Relaxed structures: P63/mmc Co(0001) on P6/mmm YCo5(0001)

4 cells of Co(0001) on 1 of YCo5(0001), with [2-1-10] along [11-20]; the film is strained by −0.2% and −0.2% in the plane and +0.2% along its normal. The learned potential PET-MAD placed the film on the substrate, for up to three pairs of terminations. DFT then relaxed up to 6 Å on each side of the interface, with the rest of the substrate held and the rest of the film rigid, and the same atoms of each slab alone.

The interface (Co39Y3), relaxed in r2SCAN+rVV10:
42
Lattice="4.9212 0 0 -2.4606 4.2618 0 0 0 35.84" pbc="T T F"
Y 0 0 7.081
Co 2.461 1.421 7.081
Co 0 2.841 7.081
Co 2.461 0 9.025
Co -1.23 2.131 9.025
Co 1.23 2.131 9.025
Y 0 0 10.969
Co 2.461 1.421 10.969
Co 0 2.841 10.969
Co 2.461 0.006 12.909
Co -1.231 2.132 12.905
Co 1.234 2.131 12.902
Co 2.461 1.446 14.848
Co 0.005 2.815 14.799
Y 0.002 0.002 14.971
Co -1.216 2.134 16.794
Co 1.235 2.135 16.789
Co 0.01 4.255 16.775
Co 1.203 0.696 18.718
Co 3.716 0.699 18.724
Co 2.463 2.873 18.729
Co 0.003 2.848 18.762
Co -0.01 1.429 20.732
Co 2.45 1.431 20.695
Co -1.24 3.564 20.735
Co 1.221 3.563 20.738
Co 1.245 0.706 22.77
Co 3.704 0.707 22.773
Co 0.015 2.837 22.776
Co 2.476 2.837 22.771
Co 0.005 1.423 24.75
Co 2.466 1.423 24.75
Co -1.225 3.554 24.75
Co 1.236 3.554 24.75
Co 1.236 0.712 26.757
Co 3.696 0.712 26.757
Co 0.005 2.843 26.757
Co 2.466 2.843 26.757
Co 0.005 1.423 28.763
Co 2.466 1.423 28.763
Co -1.225 3.554 28.763
Co 1.236 3.554 28.763

The strained slab of P63/mmc Co(0001) alone (Co24), relaxed in r2SCAN+rVV10:
24
Lattice="4.9212 0 0 -2.4606 4.2618 0 0 0 23.04" pbc="T T F"
Co 1.229 0.714 6.551
Co 3.69 0.714 6.551
Co -0.001 2.845 6.551
Co 2.46 2.845 6.551
Co -0.013 1.431 8.478
Co 2.448 1.431 8.478
Co -1.243 3.562 8.478
Co 1.217 3.562 8.478
Co 1.246 0.704 10.547
Co 3.707 0.704 10.547
Co 0.016 2.835 10.547
Co 2.477 2.835 10.547
Co 0.005 1.421 12.523
Co 2.466 1.421 12.523
Co -1.225 3.552 12.523
Co 1.235 3.552 12.523
Co 1.235 0.711 14.53
Co 3.696 0.711 14.53
Co 0.005 2.842 14.53
Co 2.466 2.842 14.53
Co 0.005 1.421 16.536
Co 2.466 1.421 16.536
Co -1.225 3.552 16.536
Co 1.235 3.552 16.536

The interface (Co39Y3), relaxed in r2SCAN+rVV10:
42
Lattice="4.9212 0 0 -2.4606 4.2618 0 0 0 35.84" pbc="T T F"
Co 2.461 0 6.944
Co -1.23 2.131 6.944
Co 1.23 2.131 6.944
Y 0 0 8.888
Co 2.461 1.421 8.888
Co 0 2.841 8.888
Co 2.461 0 10.832
Co -1.23 2.131 10.832
Co 1.23 2.131 10.832
Co 2.459 1.449 12.79
Co -0.004 2.812 12.788
Y 2.458 4.261 12.758
Co 2.456 0.002 14.732
Co 1.224 2.132 14.736
Co 3.687 2.132 14.736
Y 2.455 4.26 16.452
Co 2.458 1.413 16.725
Co -0.005 2.842 16.729
Co 1.2 2.112 18.742
Co 3.66 2.112 18.733
Co -0.03 4.247 18.728
Co 2.428 4.242 19.122
Co -0.046 2.833 20.77
Co 1.218 0.717 20.879
Co 3.618 0.716 20.877
Co 2.416 2.793 20.881
Co 1.188 2.116 22.901
Co 3.669 2.115 22.901
Co -0.03 4.231 22.9
Co 2.43 4.241 22.899
Co 1.192 0.693 24.878
Co 3.653 0.693 24.878
Co -0.038 2.824 24.878
Co 2.423 2.824 24.878
Co 1.192 2.114 26.884
Co 3.653 2.114 26.884
Co -0.038 4.245 26.884
Co 2.423 4.245 26.884
Co 1.192 0.693 28.891
Co 3.653 0.693 28.891
Co -0.038 2.824 28.891
Co 2.423 2.824 28.891
